Relaxed structures from a DFT study of the etch step (*Si)2(*SiCl)Si• + CF4(g) → (*Si)2(*SiCl)SiF + CF3(g) (the dangling bond taking F from CF4) on Si(100)-(2×1), with one Cl on each dimer atom

They can include metastable forms, forms that only their symmetry keeps from distorting, and reference structures, such as a clean host or a free molecule. Many lattices were held, and may come from another functional. Learned potentials proposed many of the starting structures, and made any amorphous part.

A slab (1 C, 7 Cl, 4 F, 16 H and 56 Si atoms, net moment 1 μB), relaxed in r2SCAN+rVV10 with the first 32 atoms held:
84
Lattice="10.8715 0 0 0 10.8715 0 0 0 27.5" pbc="T T F"
H 0.805 0.805 6.004
H 6.24 0.804 6
H 1.913 1.913 6.004
H 7.35 1.914 6
H 3.523 3.523 6.004
H 8.958 3.522 6
H 4.63 4.63 6.004
H 10.068 4.632 6
H 0.804 6.24 6
H 6.241 6.241 6.004
H 1.914 7.35 6
H 7.348 7.348 6.004
H 3.522 8.958 6
H 8.959 8.959 6.004
H 4.632 10.068 6
H 10.066 10.066 6.004
Si 0 0 6.927
Si 5.436 0 6.927
Si 2.718 2.718 6.927
Si 8.154 2.718 6.927
Si 0 5.436 6.927
Si 5.436 5.436 6.927
Si 2.718 8.154 6.927
Si 8.154 8.154 6.927
Si 4.077 1.359 8.286
Si 9.513 1.359 8.286
Si 1.359 4.077 8.286
Si 6.795 4.077 8.286
Si 4.077 6.795 8.286
Si 9.513 6.795 8.286
Si 1.359 9.513 8.286
Si 6.795 9.513 8.286
Si 8.13 0.023 9.641
Si 5.455 2.698 9.642
Si 10.851 2.739 9.64
Si 8.179 5.413 9.639
Si 2.696 5.457 9.641
Si 0.02 8.133 9.641
Si 5.415 8.175 9.64
Si 2.741 10.848 9.639
Si 1.359 1.356 10.915
Si 4.074 4.077 10.922
Si 6.799 6.795 10.914
Si 9.51 9.514 10.919
Si 6.793 1.36 11.075
Si 9.514 4.075 11.073
Si 1.357 6.795 11.071
Si 4.079 9.513 11.072
Si 10.87 0.002 12.238
Si 2.714 2.716 12.239
Si 5.438 5.437 12.236
Si 8.15 8.157 12.238
Si 5.433 0.001 12.473
Si 8.152 2.72 12.47
Si 10.87 5.437 12.468
Si 2.716 8.156 12.463
Si 9.576 1.295 13.72
Si 4.006 1.425 13.719
Si 1.421 4.015 13.72
Si 6.729 4.145 13.718
Si 4.143 6.734 13.708
Si 9.443 6.86 13.715
Si 6.858 9.449 13.725
Si 1.293 9.579 13.714
Si 2.209 0.503 14.93
Si 0.502 2.216 14.93
Si 4.93 3.224 14.926
Si 3.241 4.921 14.874
Si 7.65 5.94 14.93
Si 5.935 7.647 14.927
Si 10.368 8.657 14.92
Si 8.66 10.368 14.93
Cl 2.701 0.009 16.866
Cl 0.021 2.722 16.87
Cl 5.45 2.7 16.851
Cl 8.157 5.448 16.863
Cl 5.401 8.105 16.864
Cl 10.87 8.159 16.858
Cl 8.173 10.855 16.869
F 1.802 5.497 17.872
F 0.049 5.456 19.143
C 1.362 5.63 19.119
F 1.658 6.843 19.561
F 1.944 4.723 19.888

A slab (1 C, 7 Cl, 4 F, 16 H and 56 Si atoms, net moment 1 μB), relaxed in r2SCAN+rVV10 with the first 32 atoms held:
84
Lattice="10.8715 0 0 0 10.8715 0 0 0 27.5" pbc="T T F"
H 0.805 0.805 6.004
H 6.24 0.804 6
H 1.913 1.913 6.004
H 7.35 1.914 6
H 3.523 3.523 6.004
H 8.958 3.522 6
H 4.63 4.63 6.004
H 10.068 4.632 6
H 0.804 6.24 6
H 6.241 6.241 6.004
H 1.914 7.35 6
H 7.348 7.348 6.004
H 3.522 8.958 6
H 8.959 8.959 6.004
H 4.632 10.068 6
H 10.066 10.066 6.004
Si 0 0 6.927
Si 5.436 0 6.927
Si 2.718 2.718 6.927
Si 8.154 2.718 6.927
Si 0 5.436 6.927
Si 5.436 5.436 6.927
Si 2.718 8.154 6.927
Si 8.154 8.154 6.927
Si 4.077 1.359 8.286
Si 9.513 1.359 8.286
Si 1.359 4.077 8.286
Si 6.795 4.077 8.286
Si 4.077 6.795 8.286
Si 9.513 6.795 8.286
Si 1.359 9.513 8.286
Si 6.795 9.513 8.286
Si 8.131 0.022 9.64
Si 5.458 2.694 9.641
Si 10.85 2.74 9.64
Si 8.175 5.414 9.641
Si 2.696 5.457 9.64
Si 0.021 8.132 9.64
Si 5.414 8.176 9.64
Si 2.739 10.852 9.641
Si 1.361 1.363 10.92
Si 4.078 4.075 10.916
Si 6.793 6.794 10.918
Si 9.511 9.513 10.917
Si 6.795 1.358 11.075
Si 9.512 4.076 11.073
Si 1.359 6.794 11.072
Si 4.079 9.516 11.071
Si 0 0.001 12.235
Si 2.721 2.721 12.243
Si 5.437 5.431 12.238
Si 8.15 8.155 12.237
Si 8.155 2.716 12.47
Si -0.001 5.435 12.466
Si 2.72 8.156 12.462
Si 5.437 10.87 12.473
Si 9.578 1.29 13.717
Si 4.014 1.424 13.722
Si 1.422 4.016 13.722
Si 6.731 4.139 13.719
Si 4.143 6.732 13.71
Si 9.444 6.859 13.71
Si 6.861 9.445 13.725
Si 1.295 9.579 13.71
Si 2.214 0.501 14.929
Si 0.505 2.212 14.922
Si 4.934 3.222 14.933
Si 3.229 4.934 14.921
Si 7.654 5.936 14.929
Si 5.939 7.642 14.929
Si 10.374 8.651 14.919
Si 8.664 10.363 14.933
F 2.854 5.333 16.432
Cl 0.028 8.128 16.838
Cl 2.7 0.008 16.864
Cl 0.011 2.717 16.856
Cl 5.412 2.748 16.877
Cl 8.171 5.444 16.857
Cl 5.413 8.11 16.862
Cl 8.175 10.857 16.868
C 1.04 5.356 18.742
F 1.834 4.362 19.095
F 1.527 6.518 19.143
F 10.683 5.172 19.199

A slab (1 C, 7 Cl, 4 F, 16 H and 56 Si atoms, net moment 1 μB), relaxed in r2SCAN+rVV10 with the first 32 atoms held:
84
Lattice="10.8715 0 0 0 10.8715 0 0 0 27.5" pbc="T T F"
H 0.805 0.805 6.004
H 6.24 0.804 6
H 1.913 1.913 6.004
H 7.35 1.914 6
H 3.523 3.523 6.004
H 8.958 3.522 6
H 4.63 4.63 6.004
H 10.068 4.632 6
H 0.804 6.24 6
H 6.241 6.241 6.004
H 1.914 7.35 6
H 7.348 7.348 6.004
H 3.522 8.958 6
H 8.959 8.959 6.004
H 4.632 10.068 6
H 10.066 10.066 6.004
Si 0 0 6.927
Si 5.436 0 6.927
Si 2.718 2.718 6.927
Si 8.154 2.718 6.927
Si 0 5.436 6.927
Si 5.436 5.436 6.927
Si 2.718 8.154 6.927
Si 8.154 8.154 6.927
Si 4.077 1.359 8.286
Si 9.513 1.359 8.286
Si 1.359 4.077 8.286
Si 6.795 4.077 8.286
Si 4.077 6.795 8.286
Si 9.513 6.795 8.286
Si 1.359 9.513 8.286
Si 6.795 9.513 8.286
Si 8.13 0.023 9.641
Si 5.455 2.698 9.642
Si 10.851 2.738 9.639
Si 8.179 5.412 9.64
Si 2.695 5.458 9.64
Si 0.02 8.133 9.641
Si 5.416 8.174 9.639
Si 2.742 10.847 9.64
Si 1.358 1.355 10.914
Si 4.074 4.078 10.921
Si 6.798 6.795 10.915
Si 9.511 9.514 10.919
Si 6.793 1.36 11.075
Si 9.514 4.073 11.074
Si 1.357 6.795 11.072
Si 4.081 9.511 11.074
Si 10.869 0.002 12.237
Si 2.714 2.716 12.235
Si 5.436 5.439 12.236
Si 8.151 8.155 12.238
Si 5.436 0 12.473
Si 8.152 2.717 12.472
Si 0 5.436 12.468
Si 2.717 8.154 12.465
Si 9.576 1.292 13.723
Si 4.004 1.424 13.715
Si 1.424 4.013 13.716
Si 6.727 4.146 13.714
Si 4.139 6.73 13.716
Si 9.443 6.858 13.715
Si 6.862 9.449 13.724
Si 1.293 9.58 13.712
Si 2.208 0.505 14.929
Si 0.501 2.22 14.927
Si 4.933 3.217 14.922
Si 3.238 4.915 14.887
Si 7.645 5.94 14.929
Si 5.934 7.65 14.926
Si 10.376 8.648 14.922
Si 8.666 10.36 14.937
Cl 5.483 2.658 16.828
Cl 0.033 8.118 16.842
Cl 2.696 0.012 16.866
Cl 0.024 2.75 16.86
Cl 8.127 5.447 16.868
Cl 5.419 8.13 16.861
Cl 8.188 10.844 16.879
F 2.585 6.184 18.148
F 2.812 4.059 18.496
F 4.523 5.373 18.672
C 3.218 5.265 18.868
F 2.945 5.447 20.15

A slab (1 C, 7 Cl, 4 F, 16 H and 56 Si atoms, net moment 1 μB), relaxed in r2SCAN+rVV10 with the first 32 atoms held:
84
Lattice="10.8715 0 0 0 10.8715 0 0 0 27.5" pbc="T T F"
H 0.805 0.805 6.004
H 6.24 0.804 6
H 1.913 1.913 6.004
H 7.35 1.914 6
H 3.523 3.523 6.004
H 8.958 3.522 6
H 4.63 4.63 6.004
H 10.068 4.632 6
H 0.804 6.24 6
H 6.241 6.241 6.004
H 1.914 7.35 6
H 7.348 7.348 6.004
H 3.522 8.958 6
H 8.959 8.959 6.004
H 4.632 10.068 6
H 10.066 10.066 6.004
Si 0 0 6.927
Si 5.436 0 6.927
Si 2.718 2.718 6.927
Si 8.154 2.718 6.927
Si 0 5.436 6.927
Si 5.436 5.436 6.927
Si 2.718 8.154 6.927
Si 8.154 8.154 6.927
Si 4.077 1.359 8.286
Si 9.513 1.359 8.286
Si 1.359 4.077 8.286
Si 6.795 4.077 8.286
Si 4.077 6.795 8.286
Si 9.513 6.795 8.286
Si 1.359 9.513 8.286
Si 6.795 9.513 8.286
Si 8.131 0.023 9.642
Si 5.456 2.697 9.642
Si 10.851 2.738 9.64
Si 8.179 5.412 9.64
Si 2.696 5.458 9.64
Si 0.019 8.134 9.641
Si 5.416 8.175 9.64
Si 2.742 10.847 9.64
Si 1.359 1.355 10.915
Si 4.075 4.077 10.92
Si 6.799 6.795 10.914
Si 9.51 9.514 10.922
Si 6.794 1.359 11.077
Si 9.513 4.072 11.075
Si 1.358 6.796 11.071
Si 4.082 9.513 11.073
Si 10.87 0.003 12.24
Si 2.716 2.716 12.236
Si 5.439 5.436 12.233
Si 8.149 8.156 12.24
Si 5.437 0.001 12.476
Si 8.154 2.716 12.476
Si 10.87 5.437 12.466
Si 2.718 8.156 12.463
Si 9.579 1.292 13.73
Si 4.008 1.427 13.718
Si 1.423 4.015 13.713
Si 6.727 4.145 13.717
Si 4.142 6.731 13.707
Si 9.444 6.858 13.714
Si 6.862 9.448 13.73
Si 1.296 9.58 13.714
Si 2.213 0.506 14.929
Si 0.508 2.221 14.93
Si 4.925 3.23 14.925
Si 3.232 4.927 14.881
Si 7.648 5.939 14.929
Si 5.934 7.645 14.927
Si 10.379 8.645 14.923
Si 8.668 10.358 14.941
Cl 5.449 2.703 16.85
Cl 0.041 8.105 16.84
Cl 2.708 0.018 16.867
Cl 0.053 2.75 16.869
Cl 8.142 5.441 16.864
Cl 5.401 8.092 16.867
Cl 8.18 10.845 16.88
F 2.724 4.968 18.217
C 3.268 4.517 19.343
F 3.164 3.198 19.383
F 4.544 4.866 19.384
F 2.629 5.044 20.377

A slab (1 C, 7 Cl, 4 F, 16 H and 56 Si atoms, net moment 1 μB), relaxed in r2SCAN+rVV10 with the first 32 atoms held:
84
Lattice="10.8715 0 0 0 10.8715 0 0 0 27.5" pbc="T T F"
H 0.805 0.805 6.004
H 6.24 0.804 6
H 1.913 1.913 6.004
H 7.35 1.914 6
H 3.523 3.523 6.004
H 8.958 3.522 6
H 4.63 4.63 6.004
H 10.068 4.632 6
H 0.804 6.24 6
H 6.241 6.241 6.004
H 1.914 7.35 6
H 7.348 7.348 6.004
H 3.522 8.958 6
H 8.959 8.959 6.004
H 4.632 10.068 6
H 10.066 10.066 6.004
Si 0 0 6.927
Si 5.436 0 6.927
Si 2.718 2.718 6.927
Si 8.154 2.718 6.927
Si 0 5.436 6.927
Si 5.436 5.436 6.927
Si 2.718 8.154 6.927
Si 8.154 8.154 6.927
Si 4.077 1.359 8.286
Si 9.513 1.359 8.286
Si 1.359 4.077 8.286
Si 6.795 4.077 8.286
Si 4.077 6.795 8.286
Si 9.513 6.795 8.286
Si 1.359 9.513 8.286
Si 6.795 9.513 8.286
Si 8.13 0.023 9.641
Si 5.456 2.697 9.642
Si 10.851 2.739 9.64
Si 8.178 5.413 9.64
Si 2.695 5.458 9.64
Si 0.019 8.134 9.641
Si 5.415 8.175 9.639
Si 2.741 10.848 9.641
Si 1.358 1.357 10.916
Si 4.074 4.078 10.92
Si 6.799 6.797 10.914
Si 9.51 9.514 10.92
Si 6.793 1.36 11.075
Si 9.515 4.074 11.074
Si 1.358 6.796 11.071
Si 4.08 9.512 11.073
Si 10.869 0.003 12.239
Si 2.715 2.719 12.238
Si 5.437 5.438 12.232
Si 8.149 8.157 12.24
Si 5.435 0.001 12.473
Si 8.153 2.718 12.469
Si 0 5.438 12.468
Si 2.716 8.155 12.464
Si 9.576 1.294 13.722
Si 4.007 1.426 13.717
Si 1.423 4.016 13.72
Si 6.729 4.147 13.711
Si 4.141 6.731 13.71
Si 9.445 6.861 13.714
Si 6.859 9.449 13.727
Si 1.294 9.581 13.714
Si 2.211 0.507 14.929
Si 0.501 2.219 14.927
Si 4.937 3.221 14.924
Si 3.241 4.919 14.886
Si 7.65 5.941 14.926
Si 5.935 7.646 14.927
Si 10.372 8.655 14.921
Si 8.662 10.365 14.934
Cl 5.498 2.678 16.831
Cl 2.706 0.02 16.866
Cl 0.018 2.734 16.864
Cl 8.149 5.446 16.861
Cl 0.01 8.145 16.85
Cl 5.401 8.097 16.865
Cl 8.181 10.842 16.877
F 1.673 5.659 18.073
F 2.889 3.898 18.402
C 2.183 4.851 18.995
F 1.201 4.305 19.694
F 2.97 5.546 19.802
